Relaxed structures: Fm-3m MgS(100) on I41/amd Mg2NF(001)

5 cells of MgS(100) on 4 of Mg2NF(001), with [031] along [100]; the film is strained by +1.5% and +1.5% in the plane and −0.6% along its normal. The learned potential PET-MAD placed the film on the substrate, for up to three pairs of terminations. DFT then relaxed up to 6 Å on each side of the interface, with the rest of the substrate held and the rest of the film rigid, and the same atoms of each slab alone.

The interface (32 F, 99 Mg, 32 N and 35 S atoms), relaxed in r2SCAN+rVV10:
198
Lattice="8.3123 0 0 0 8.3123 0 0 0 50.4" pbc="T T F"
Mg 2.074 2.078 7.159
F 4.154 2.078 7.22
Mg 6.23 2.078 7.159
F 8.31 2.078 7.22
Mg 2.074 6.234 7.159
F 4.154 6.234 7.22
Mg 6.23 6.234 7.159
F 8.31 6.234 7.22
N 2.074 0 7.489
N 6.23 0 7.489
N 2.074 4.156 7.489
N 6.23 4.156 7.489
Mg 4.153 4.154 7.747
Mg 8.309 4.154 7.747
Mg 4.153 8.31 7.747
Mg 8.309 8.31 7.747
Mg 2.076 -0.001 9.586
Mg 6.232 -0.001 9.586
Mg 2.076 4.155 9.586
Mg 6.232 4.155 9.586
N 4.155 0 9.962
N 8.311 0 9.962
F 2.077 2.076 10.019
F 6.233 2.076 10.019
N 4.155 4.156 9.962
N 8.311 4.156 9.962
F 2.077 6.233 10.019
F 6.233 6.233 10.019
Mg 4.154 2.077 10.351
Mg 8.31 2.077 10.351
Mg 4.154 6.234 10.351
Mg 8.31 6.234 10.351
Mg 0 0 12.093
Mg 4.156 0 12.093
Mg 0 4.156 12.093
Mg 4.156 4.156 12.093
F 2.078 0 12.462
F 6.234 0 12.462
N 0 2.078 12.462
N 4.156 2.078 12.462
F 2.078 4.156 12.462
F 6.234 4.156 12.462
N 0 6.234 12.462
N 4.156 6.234 12.462
Mg 2.078 2.078 12.831
Mg 6.234 2.078 12.831
Mg 2.078 6.234 12.831
Mg 6.234 6.234 12.831
Mg 0 2.078 14.59
Mg 4.156 2.078 14.59
Mg 0 6.234 14.59
Mg 4.156 6.234 14.59
F 0 0 14.959
F 4.156 0 14.959
N 2.078 2.078 14.959
N 6.234 2.078 14.959
F 0 4.156 14.959
F 4.156 4.156 14.959
N 2.078 6.234 14.959
N 6.234 6.234 14.959
Mg 2.078 0 15.327
Mg 6.234 0 15.327
Mg 2.078 4.156 15.327
Mg 6.234 4.156 15.327
Mg 2.078 2.078 17.087
Mg 6.234 2.078 17.087
Mg 2.078 6.234 17.087
Mg 6.234 6.234 17.087
N 2.078 0 17.455
N 6.234 0 17.455
F 0 2.078 17.455
F 4.156 2.078 17.455
N 2.078 4.156 17.455
N 6.234 4.156 17.455
F 0 6.234 17.455
F 4.156 6.234 17.455
Mg 0 0 17.824
Mg 4.156 0 17.824
Mg 0 4.156 17.824
Mg 4.156 4.156 17.824
Mg 2.078 0 19.583
Mg 6.234 0 19.583
Mg 2.078 4.156 19.583
Mg 6.234 4.156 19.583
N 0 0 19.952
N 4.156 0 19.952
F 2.078 2.078 19.952
F 6.234 2.078 19.952
N 0 4.156 19.952
N 4.156 4.156 19.952
F 2.078 6.234 19.952
F 6.234 6.234 19.952
Mg 0 2.078 20.321
Mg 4.156 2.078 20.321
Mg 0 6.234 20.321
Mg 4.156 6.234 20.321
Mg 4.167 0.007 22.054
Mg 8.303 0.01 22.056
Mg 8.297 4.15 22.14
Mg 4.177 4.147 22.152
F 2.083 0.047 22.34
F 6.234 0.011 22.39
N 4.145 6.255 22.422
N 8.297 6.253 22.37
N 4.172 2.047 22.548
N 0.017 2.059 22.474
F 6.224 4.106 22.567
F 2.108 4.148 22.676
Mg 2.073 6.341 22.721
Mg 6.209 6.251 22.749
Mg 2.118 2.046 22.884
Mg 6.232 2.008 22.908
F 0.001 4.176 24.471
Mg 8.295 6.285 24.46
Mg 0.029 2.066 24.607
Mg 4.133 6.252 24.628
F 8.302 0.01 24.825
F 4.19 4.167 24.786
N 6.219 6.204 24.82
N 2.029 6.343 24.783
Mg 4.191 2.101 24.919
Mg 2.072 4.312 24.867
N 6.33 1.996 25.147
N 2.062 2.222 25.122
Mg 6.366 4.178 25.156
Mg 6.271 8.149 25.408
Mg 1.966 8.305 25.43
F 4.068 0.009 25.641
Mg 2.019 2.718 27.305
Mg 6.742 1.836 27.437
S 7.83 4.121 27.578
S 1.268 0.469 27.802
S 4.43 2.465 27.836
S 3.015 5.684 27.805
S 6.322 7.519 27.86
Mg 3.843 8.149 27.94
Mg 5.388 5.067 28.036
Mg 0.568 6.401 27.977
S 7.073 1.609 30.336
Mg 1.239 0.741 30.393
Mg 4.538 2.398 30.388
S 2.047 3.193 30.352
Mg 7.934 4.003 30.403
S 5.466 4.906 30.448
Mg 2.93 5.642 30.371
S 0.426 6.506 30.431
Mg 6.281 7.48 30.425
S 3.753 8.198 30.43
S 1.26 0.727 32.976
Mg 7.079 1.558 32.976
S 4.585 2.389 32.976
Mg 2.091 3.22 32.976
S 7.91 4.051 32.976
Mg 5.417 4.883 32.976
S 2.923 5.714 32.976
Mg 0.429 6.545 32.976
S 6.248 7.376 32.976
Mg 3.754 8.208 32.976
Mg 1.26 0.727 35.549
S 7.079 1.558 35.549
Mg 4.585 2.389 35.549
S 2.091 3.22 35.549
Mg 7.91 4.051 35.549
S 5.417 4.883 35.549
Mg 2.923 5.714 35.549
S 0.429 6.545 35.549
Mg 6.248 7.376 35.549
S 3.754 8.208 35.549
S 1.26 0.727 38.123
Mg 7.079 1.558 38.123
S 4.585 2.389 38.123
Mg 2.091 3.22 38.123
S 7.91 4.051 38.123
Mg 5.417 4.883 38.123
S 2.923 5.714 38.123
Mg 0.429 6.545 38.123
S 6.248 7.376 38.123
Mg 3.754 8.208 38.123
Mg 1.262 0.726 40.741
S 7.078 1.554 40.667
Mg 4.587 2.388 40.741
S 2.091 3.217 40.667
Mg 7.912 4.051 40.741
S 5.416 4.879 40.667
Mg 2.925 5.713 40.741
S 0.428 6.542 40.667
Mg 6.25 7.376 40.741
S 3.753 8.204 40.667
Mg 7.078 1.557 43.156
Mg 2.091 3.22 43.156
Mg 5.416 4.882 43.156
Mg 0.428 6.545 43.156
Mg 3.753 8.207 43.156
S 1.26 0.723 43.335
S 4.585 2.385 43.335
S 7.91 4.048 43.335
S 2.922 5.71 43.335
S 6.247 7.373 43.335

The strained slab of Fm-3m MgS(100) alone (35 Mg and 35 S atoms), relaxed in r2SCAN+rVV10:
70
Lattice="8.3123 0 0 0 8.3123 0 0 0 28.8" pbc="T T F"
S 1.268 0.723 6.602
S 4.593 2.385 6.601
S 7.918 4.048 6.601
S 2.93 5.711 6.602
S 6.255 7.373 6.601
Mg 7.086 1.556 6.784
Mg 2.098 3.217 6.784
Mg 5.423 4.881 6.784
Mg 0.436 6.543 6.784
Mg 3.761 8.205 6.784
Mg 1.268 0.726 9.208
Mg 4.593 2.388 9.208
Mg 7.918 4.051 9.208
Mg 2.93 5.713 9.208
Mg 6.256 7.376 9.208
S 7.087 1.557 9.271
S 2.099 3.219 9.271
S 5.424 4.882 9.271
S 0.437 6.544 9.271
S 3.762 8.206 9.271
S 1.268 0.73 11.827
Mg 7.087 1.561 11.827
S 4.593 2.392 11.827
Mg 2.099 3.224 11.827
S 7.918 4.055 11.827
Mg 5.424 4.886 11.827
S 2.931 5.717 11.827
Mg 0.437 6.548 11.827
S 6.255 7.38 11.827
Mg 3.762 8.211 11.827
Mg 1.268 0.73 14.401
S 7.087 1.561 14.401
Mg 4.593 2.392 14.401
S 2.099 3.224 14.401
Mg 7.918 4.055 14.401
S 5.424 4.886 14.401
Mg 2.931 5.717 14.401
S 0.437 6.548 14.401
Mg 6.255 7.38 14.401
S 3.762 8.211 14.401
S 1.268 0.73 16.974
Mg 7.087 1.561 16.974
S 4.593 2.392 16.974
Mg 2.099 3.224 16.974
S 7.918 4.055 16.974
Mg 5.424 4.886 16.974
S 2.931 5.717 16.974
Mg 0.437 6.548 16.974
S 6.255 7.38 16.974
Mg 3.762 8.211 16.974
S 7.086 1.557 19.518
S 2.099 3.22 19.518
S 5.424 4.882 19.518
S 0.436 6.545 19.518
S 3.761 8.207 19.518
Mg 1.27 0.729 19.592
Mg 4.595 2.392 19.592
Mg 7.92 4.054 19.592
Mg 2.933 5.716 19.592
Mg 6.257 7.379 19.592
Mg 7.086 1.56 22.008
Mg 2.099 3.223 22.008
Mg 5.424 4.885 22.008
Mg 0.436 6.548 22.008
Mg 3.761 8.21 22.008
S 1.268 0.726 22.186
S 4.593 2.388 22.186
S 7.918 4.051 22.186
S 2.93 5.713 22.186
S 6.255 7.376 22.186
